Relaxed structures from a DFT study of Al on Si's site at the 90° Shockley partial in Si (Fd-3m)

They can include metastable forms and reference structures, such as a clean host or a free molecule. Learned potentials proposed many of the starting structures, and made any amorphous part.

The host alone in the dipole's cell (Si576), relaxed in r2SCAN:
576
Lattice="18.8602 -18.9094 0.0129 21.0645 18.9094 -0.0214 0 0 15.3992" pbc="T T T"
Si 19.64 -16.15 0.018
Si 21.828 -15.348 0.019
Si 15.072 -12.996 0.015
Si 21.738 -12.991 0.014
Si 17.293 -12.202 0.017
Si 23.923 -12.161 0.012
Si 10.549 -9.865 0.017
Si 17.262 -9.836 0.013
Si 23.899 -9.82 0.008
Si 19.488 -9.052 0.011
Si 19.52 -6.691 0.012
Si 26.127 -6.699 0.001
Si 8.259 -5.884 0.01
Si 15.07 -5.896 0.005
Si 21.747 -5.902 0.008
Si 28.34 -5.932 0.023
Si 28.384 -3.587 0.031
Si 15.168 -3.53 0.004
Si 21.853 -3.542 0.009
Si 3.679 -2.758 0.02
Si 17.442 -2.756 0.005
Si 24.088 -2.753 0.001
Si 17.739 -0.406 0.013
Si 1.081 0.396 0.03
Si 19.978 0.398 -0.005
Si 20.26 2.748 0.006
Si 34.016 2.706 0.014
Si 7.34 2.79 0.001
Si 13.744 2.895 0.017
Si 29.333 3.431 0.046
Si 22.51 3.543 0.006
Si 36.225 3.549 0.005
Si 15.954 3.605 0.007
Si 29.362 5.828 0.022
Si 16.015 5.941 0.01
Si 22.617 5.902 0.004
Si 31.609 6.643 -0.001
Si 18.226 6.711 0.003
Si 24.862 6.677 0.007
Si 24.893 9.044 0.003
Si 11.643 9.062 -0.009
Si 18.248 9.057 0.005
Si 13.849 9.825 0.025
Si 20.456 9.849 -0.001
Si 27.128 9.828 0.014
Si 20.421 12.205 -0.004
Si 27.103 12.203 0.001
Si 16.02 12.941 -0.011
Si 22.63 12.995 -0.005
Si 22.536 15.353 -0.007
Si 18.104 16.134 -0.011
Si 3.347 -0.398 0.081
Si 7.629 0.428 0.071
Si 13.826 12.158 0.058
Si 30.598 -2.855 0.157
Si 13.349 0.613 0.263
Si 31.136 -0.611 0.661
Si 11.135 0.616 1.254
Si 33.34 -0.606 1.662
Si 11.72 -3.424 1.806
Si 10.578 2.867 1.76
Si 16.324 -16.146 1.942
Si 18.525 -15.345 1.944
Si 18.423 -12.988 1.939
Si 25.024 -12.959 1.923
Si 13.897 -12.255 1.938
Si 20.63 -12.197 1.937
Si 13.893 -9.862 1.93
Si 20.598 -9.841 1.933
Si 27.187 -9.82 1.907
Si 16.133 -9.062 1.939
Si 29.405 -9.096 1.926
Si 9.431 -9.042 1.943
Si 22.806 -9.042 1.935
Si 29.401 -6.776 1.933
Si 16.167 -6.686 1.941
Si 22.835 -6.692 1.932
Si 9.435 -6.637 1.93
Si 18.414 -5.907 1.938
Si 25.05 -5.909 1.926
Si 11.687 -5.824 1.869
Si 25.141 -3.557 1.928
Si 4.833 -3.535 1.949
Si 18.519 -3.543 1.94
Si 33.748 -2.896 1.929
Si 20.77 -2.751 1.931
Si 14.057 -2.701 1.908
Si 21.047 -0.4 1.913
Si 27.612 -0.429 1.884
Si 23.319 0.39 1.864
Si 37.709 0.403 1.915
Si 23.621 2.739 1.919
Si 4.075 2.76 1.934
Si 16.967 2.756 1.937
Si 32.733 3.385 1.931
Si 19.194 3.546 1.933
Si 25.915 3.489 1.916
Si 6.226 3.608 1.905
Si 12.712 3.73 1.921
Si 32.721 5.801 1.921
Si 19.297 5.902 1.929
Si 25.989 5.866 1.921
Si 12.735 6.037 1.931
Si 14.95 6.739 1.935
Si 21.522 6.697 1.928
Si 8.342 6.767 1.862
Si 28.267 9.028 1.938
Si 14.954 9.067 1.946
Si 21.555 9.057 1.927
Si 17.153 9.848 1.929
Si 23.78 9.845 1.926
Si 17.117 12.191 1.928
Si 23.755 12.21 1.924
Si 19.309 12.988 1.923
Si 25.978 13.008 1.926
Si 19.21 15.339 1.915
Si 21.396 16.143 1.916
Si 21.08 18.502 1.926
Si 31.593 -6.011 2.021
Si 27.357 -2.786 1.958
Si 7.057 -2.706 1.956
Si 14.53 -0.373 2.009
Si 4.478 0.414 2.001
Si 16.748 0.402 1.961
Si 30.384 2.645 2.031
Si 28.251 6.628 1.96
Si 31.575 -3.686 2.09
Si 6.792 -0.34 2.107
Si 29.809 0.338 2.323
Si 11.234 -0.342 3.462
Si 34.251 0.336 3.678
Si 9.468 3.683 3.695
Si 26.089 -9.07 3.839
Si 12.776 -9.032 3.847
Si 12.792 -6.631 3.825
Si 24.076 -2.759 3.848
Si 10.659 -2.648 3.754
Si 24.295 -0.405 3.824
Si 36.565 -0.417 3.784
Si 1.102 0.404 3.846
Si 26.513 0.369 3.776
Si 33.986 2.703 3.829
Si 13.685 2.783 3.828
Si 22.524 3.54 3.845
Si 36.21 3.532 3.836
Si 22.629 5.904 3.847
Si 9.45 6.008 3.764
Si 24.876 6.682 3.844
Si 24.91 9.059 3.845
Si 20.413 12.194 3.848
Si 27.146 12.252 3.847
Si 22.62 12.985 3.846
Si 22.518 15.341 3.841
Si 18.108 16.146 3.838
Si 19.647 -16.146 3.869
Si 21.833 -15.342 3.87
Si 15.064 -13.011 3.858
Si 21.734 -12.992 3.862
Si 17.288 -12.214 3.861
Si 23.926 -12.194 3.857
Si 10.547 -9.871 3.863
Si 23.89 -9.851 3.856
Si 17.263 -9.849 3.859
Si 19.488 -9.06 3.858
Si 19.521 -6.7 3.857
Si 26.093 -6.742 3.85
Si 28.308 -6.04 3.854
Si 15.054 -5.87 3.864
Si 21.746 -5.905 3.856
Si 8.322 -5.804 3.864
Si 28.331 -3.733 3.864
Si 34.817 -3.611 3.88
Si 15.128 -3.492 3.869
Si 21.849 -3.55 3.852
Si 8.31 -3.389 3.854
Si 3.654 -2.767 3.864
Si 17.422 -2.743 3.866
Si 3.334 -0.406 3.87
Si 17.724 -0.393 3.921
Si 13.431 0.426 3.901
Si 19.996 0.397 3.872
Si 20.273 2.748 3.855
Si 26.986 2.697 3.877
Si 7.295 2.892 3.857
Si 15.902 3.554 3.857
Si 29.356 5.82 3.916
Si 15.993 5.906 3.859
Si 31.608 6.633 3.855
Si 18.208 6.688 3.853
Si 11.642 6.773 3.852
Si 18.237 9.039 3.851
Si 11.638 9.093 3.859
Si 13.856 9.816 3.878
Si 20.445 9.838 3.852
Si 27.15 9.859 3.855
Si 13.841 12.139 3.91
Si 16.019 12.956 3.862
Si 30.465 -2.871 4.025
Si 29.323 3.421 3.979
Si 7.703 0.602 4.123
Si 29.908 -0.619 4.531
Si 9.907 0.607 5.124
Si 27.694 -0.616 5.522
Si 10.445 2.851 5.628
Si 11.71 -3.434 5.739
Si 33.414 -0.431 5.714
Si 37.696 0.395 5.704
Si 8.356 6.748 5.714
Si 21.102 18.509 5.742
Si 16.299 -16.155 5.786
Si 18.507 -15.357 5.792
Si 18.413 -12.998 5.79
Si 25.023 -12.944 5.796
Si 13.94 -12.207 5.783
Si 20.622 -12.208 5.788
Si 20.587 -9.852 5.786
Si 13.915 -9.831 5.77
Si 27.194 -9.829 5.76
Si 22.795 -9.06 5.78
Si 29.4 -9.065 5.794
Si 9.429 -9.048 5.79
Si 16.15 -9.048 5.781
Si 16.181 -6.681 5.778
Si 22.817 -6.714 5.782
Si 29.397 -6.743 5.802
Si 9.434 -6.646 5.786
Si 31.601 -6.001 5.844
Si 18.425 -5.905 5.781
Si 25.027 -5.944 5.776
Si 11.681 -5.832 5.763
Si 4.818 -3.552 5.78
Si 25.089 -3.609 5.778
Si 18.533 -3.547 5.779
Si 27.299 -2.898 5.769
Si 20.783 -2.751 5.779
Si 33.703 -2.794 5.784
Si 7.027 -2.709 5.771
Si 14.018 -2.695 5.818
Si 21.065 -0.401 5.79
Si 4.318 0.407 5.822
Si 16.59 0.407 5.845
Si 23.303 0.403 5.772
Si 16.955 2.75 5.784
Si 4.079 2.772 5.783
Si 23.6 2.753 5.78
Si 19.19 3.539 5.776
Si 25.874 3.526 5.781
Si 32.858 3.507 5.786
Si 6.236 3.63 5.8
Si 12.658 3.584 5.754
Si 12.703 5.929 5.762
Si 19.295 5.898 5.777
Si 25.973 5.893 5.78
Si 32.784 5.88 5.775
Si 14.915 6.696 5.785
Si 21.523 6.688 5.773
Si 28.229 6.663 5.81
Si 14.937 9.035 5.799
Si 21.555 9.049 5.773
Si 28.258 9.049 5.787
Si 17.144 9.817 5.777
Si 23.781 9.833 5.772
Si 17.12 12.158 5.773
Si 23.75 12.198 5.768
Si 19.305 12.987 5.771
Si 25.971 12.993 5.77
Si 19.215 15.345 5.766
Si 21.403 16.146 5.766
Si 31.579 -3.679 5.898
Si 6.526 -0.374 5.883
Si 14.266 -0.334 5.947
Si 30.635 2.678 5.889
Si 31.229 0.37 6.175
Si 9.814 -0.373 7.309
Si 26.777 0.33 7.538
Si 10.408 -2.681 7.596
Si 24.453 -0.411 7.64
Si 34.517 0.371 7.602
Si 9.464 3.676 7.587
Si 9.442 5.998 7.641
Si 19.64 -16.15 7.718
Si 21.828 -15.348 7.719
Si 15.072 -12.996 7.714
Si 21.738 -12.991 7.713
Si 17.293 -12.202 7.716
Si 23.923 -12.161 7.712
Si 10.549 -9.865 7.716
Si 17.262 -9.837 7.712
Si 23.899 -9.82 7.708
Si 12.785 -9.052 7.697
Si 19.488 -9.052 7.711
Si 26.106 -9.038 7.685
Si 12.814 -6.667 7.675
Si 19.52 -6.691 7.711
Si 26.127 -6.699 7.7
Si 8.259 -5.884 7.71
Si 15.07 -5.896 7.705
Si 21.748 -5.902 7.708
Si 28.34 -5.932 7.723
Si 28.385 -3.587 7.731
Si 34.807 -3.633 7.684
Si 8.185 -3.51 7.698
Si 15.168 -3.53 7.704
Si 21.853 -3.542 7.708
Si 3.679 -2.758 7.72
Si 17.442 -2.756 7.704
Si 24.088 -2.753 7.7
Si 17.739 -0.406 7.713
Si 36.725 -0.411 7.663
Si 1.081 0.397 7.729
Si 19.978 0.398 7.695
Si 20.26 2.748 7.706
Si 27.025 2.692 7.667
Si 34.016 2.706 7.714
Si 7.34 2.79 7.701
Si 13.744 2.895 7.716
Si 29.333 3.431 7.746
Si 22.51 3.543 7.705
Si 36.225 3.549 7.704
Si 15.954 3.605 7.707
Si 29.362 5.828 7.721
Si 16.015 5.941 7.709
Si 22.617 5.902 7.704
Si 31.609 6.643 7.699
Si 11.646 6.74 7.683
Si 18.226 6.71 7.703
Si 24.862 6.677 7.707
Si 24.893 9.044 7.703
Si 11.643 9.062 7.69
Si 18.248 9.057 7.705
Si 13.849 9.825 7.725
Si 20.456 9.849 7.698
Si 27.128 9.828 7.714
Si 20.421 12.205 7.696
Si 27.103 12.204 7.701
Si 16.02 12.941 7.689
Si 22.63 12.995 7.695
Si 22.536 15.353 7.692
Si 18.104 16.134 7.689
Si 3.347 -0.398 7.78
Si 7.629 0.428 7.771
Si 13.826 12.158 7.758
Si 30.598 -2.855 7.857
Si 13.349 0.612 7.962
Si 31.136 -0.611 8.361
Si 11.135 0.616 8.954
Si 33.34 -0.606 9.361
Si 11.72 -3.424 9.505
Si 10.578 2.867 9.459
Si 16.324 -16.146 9.642
Si 18.525 -15.345 9.644
Si 18.423 -12.988 9.638
Si 25.024 -12.959 9.622
Si 13.897 -12.255 9.638
Si 20.63 -12.198 9.637
Si 13.893 -9.862 9.63
Si 20.598 -9.841 9.633
Si 27.187 -9.82 9.607
Si 16.133 -9.062 9.639
Si 29.405 -9.096 9.626
Si 9.431 -9.042 9.643
Si 22.806 -9.042 9.634
Si 29.401 -6.776 9.633
Si 16.167 -6.686 9.641
Si 22.835 -6.692 9.632
Si 9.435 -6.637 9.63
Si 18.414 -5.907 9.637
Si 25.05 -5.909 9.626
Si 11.687 -5.823 9.569
Si 25.141 -3.557 9.628
Si 4.833 -3.535 9.648
Si 18.519 -3.543 9.64
Si 33.748 -2.896 9.628
Si 20.77 -2.751 9.63
Si 14.057 -2.701 9.608
Si 21.047 -0.4 9.613
Si 27.612 -0.429 9.584
Si 23.319 0.39 9.563
Si 37.709 0.403 9.614
Si 23.621 2.739 9.618
Si 4.075 2.76 9.633
Si 16.967 2.756 9.636
Si 32.733 3.385 9.63
Si 19.194 3.546 9.633
Si 25.915 3.489 9.615
Si 6.226 3.608 9.605
Si 12.712 3.73 9.621
Si 32.721 5.801 9.621
Si 19.297 5.902 9.629
Si 25.989 5.866 9.621
Si 12.735 6.037 9.63
Si 14.95 6.739 9.635
Si 21.522 6.697 9.628
Si 8.342 6.767 9.562
Si 28.267 9.028 9.638
Si 14.954 9.067 9.645
Si 21.555 9.057 9.626
Si 17.153 9.848 9.629
Si 23.78 9.845 9.626
Si 17.117 12.191 9.627
Si 23.755 12.21 9.623
Si 19.309 12.988 9.622
Si 25.978 13.008 9.626
Si 19.21 15.339 9.614
Si 21.396 16.143 9.615
Si 21.08 18.502 9.626
Si 31.593 -6.011 9.721
Si 27.357 -2.786 9.657
Si 7.057 -2.706 9.656
Si 14.53 -0.373 9.709
Si 4.478 0.414 9.7
Si 16.748 0.402 9.661
Si 30.384 2.645 9.731
Si 28.251 6.628 9.66
Si 31.575 -3.686 9.79
Si 6.792 -0.34 9.806
Si 29.809 0.338 10.022
Si 11.234 -0.342 11.162
Si 34.251 0.336 11.378
Si 9.468 3.683 11.394
Si 26.089 -9.07 11.539
Si 12.776 -9.032 11.546
Si 26.093 -6.742 11.55
Si 12.792 -6.631 11.524
Si 24.076 -2.759 11.548
Si 10.659 -2.649 11.453
Si 24.295 -0.405 11.524
Si 36.564 -0.417 11.484
Si 1.102 0.404 11.546
Si 26.513 0.369 11.475
Si 33.986 2.703 11.528
Si 13.685 2.783 11.527
Si 22.524 3.54 11.544
Si 36.21 3.532 11.536
Si 22.629 5.904 11.547
Si 9.45 6.008 11.464
Si 24.876 6.682 11.543
Si 24.91 9.059 11.545
Si 20.413 12.194 11.548
Si 27.146 12.252 11.546
Si 22.62 12.985 11.546
Si 22.518 15.341 11.54
Si 18.108 16.146 11.538
Si 19.647 -16.146 11.569
Si 21.832 -15.342 11.57
Si 15.064 -13.011 11.558
Si 21.734 -12.992 11.562
Si 17.288 -12.214 11.561
Si 23.926 -12.194 11.557
Si 10.547 -9.871 11.563
Si 23.89 -9.851 11.555
Si 17.263 -9.849 11.559
Si 19.488 -9.06 11.558
Si 19.521 -6.7 11.556
Si 28.308 -6.04 11.554
Si 15.054 -5.87 11.564
Si 21.746 -5.905 11.556
Si 8.322 -5.804 11.564
Si 28.331 -3.733 11.563
Si 34.816 -3.611 11.58
Si 15.128 -3.493 11.569
Si 21.849 -3.55 11.552
Si 8.31 -3.389 11.554
Si 3.654 -2.767 11.564
Si 17.422 -2.743 11.566
Si 3.334 -0.406 11.57
Si 17.724 -0.393 11.621
Si 13.431 0.425 11.601
Si 19.996 0.397 11.572
Si 20.273 2.748 11.554
Si 26.986 2.697 11.576
Si 7.295 2.892 11.556
Si 15.902 3.554 11.557
Si 29.356 5.82 11.615
Si 15.993 5.906 11.559
Si 31.608 6.633 11.554
Si 18.208 6.688 11.552
Si 11.642 6.773 11.552
Si 18.237 9.039 11.55
Si 11.638 9.093 11.559
Si 13.856 9.816 11.578
Si 20.445 9.838 11.551
Si 27.15 9.859 11.554
Si 13.841 12.139 11.61
Si 16.019 12.956 11.562
Si 30.464 -2.871 11.725
Si 29.323 3.421 11.679
Si 7.703 0.602 11.823
Si 29.908 -0.62 12.23
Si 9.907 0.607 12.823
Si 27.694 -0.616 13.222
Si 10.445 2.851 13.327
Si 11.71 -3.434 13.438
Si 33.414 -0.431 13.413
Si 37.696 0.395 13.404
Si 8.356 6.748 13.414
Si 21.101 18.51 13.442
Si 16.299 -16.155 13.486
Si 18.507 -15.357 13.492
Si 18.413 -12.998 13.489
Si 25.023 -12.945 13.496
Si 13.94 -12.207 13.483
Si 20.622 -12.208 13.488
Si 20.587 -9.852 13.486
Si 13.915 -9.831 13.47
Si 27.194 -9.829 13.459
Si 22.795 -9.06 13.48
Si 29.4 -9.065 13.494
Si 9.429 -9.048 13.489
Si 16.15 -9.048 13.481
Si 16.181 -6.681 13.478
Si 22.817 -6.714 13.482
Si 29.397 -6.743 13.502
Si 9.434 -6.646 13.485
Si 31.601 -6.001 13.543
Si 18.425 -5.905 13.48
Si 25.027 -5.944 13.475
Si 11.681 -5.832 13.463
Si 4.818 -3.552 13.48
Si 25.089 -3.609 13.478
Si 18.533 -3.547 13.479
Si 27.298 -2.898 13.468
Si 20.783 -2.751 13.479
Si 33.703 -2.794 13.483
Si 7.027 -2.709 13.47
Si 14.018 -2.695 13.518
Si 21.065 -0.401 13.49
Si 4.318 0.407 13.521
Si 16.589 0.407 13.545
Si 23.303 0.403 13.472
Si 16.955 2.75 13.484
Si 4.079 2.772 13.482
Si 23.6 2.753 13.48
Si 19.19 3.539 13.476
Si 25.874 3.526 13.48
Si 32.858 3.507 13.486
Si 6.236 3.63 13.5
Si 12.658 3.584 13.454
Si 12.703 5.929 13.462
Si 19.295 5.898 13.476
Si 25.973 5.893 13.479
Si 32.784 5.88 13.475
Si 14.915 6.696 13.484
Si 21.523 6.688 13.473
Si 28.229 6.663 13.509
Si 14.937 9.035 13.499
Si 21.555 9.049 13.473
Si 28.258 9.049 13.487
Si 17.144 9.817 13.476
Si 23.781 9.833 13.472
Si 17.12 12.158 13.472
Si 23.75 12.198 13.468
Si 19.305 12.987 13.471
Si 25.971 12.993 13.47
Si 19.215 15.345 13.465
Si 21.403 16.146 13.466
Si 31.579 -3.679 13.597
Si 6.526 -0.374 13.583
Si 14.266 -0.334 13.646
Si 30.635 2.678 13.588
Si 31.229 0.37 13.875
Si 9.814 -0.373 15.009
Si 26.777 0.33 15.238
Si 10.408 -2.681 15.296
Si 24.453 -0.411 15.339
Si 34.517 0.371 15.301
Si 9.464 3.676 15.287
Si 9.442 5.998 15.341
Si 12.785 -9.052 15.397
Si 26.106 -9.038 15.385
Si 12.814 -6.667 15.374
Si 34.807 -3.633 15.384
Si 8.185 -3.51 15.398
Si 36.725 -0.411 15.362
Si 27.025 2.692 15.366
Si 11.646 6.74 15.382
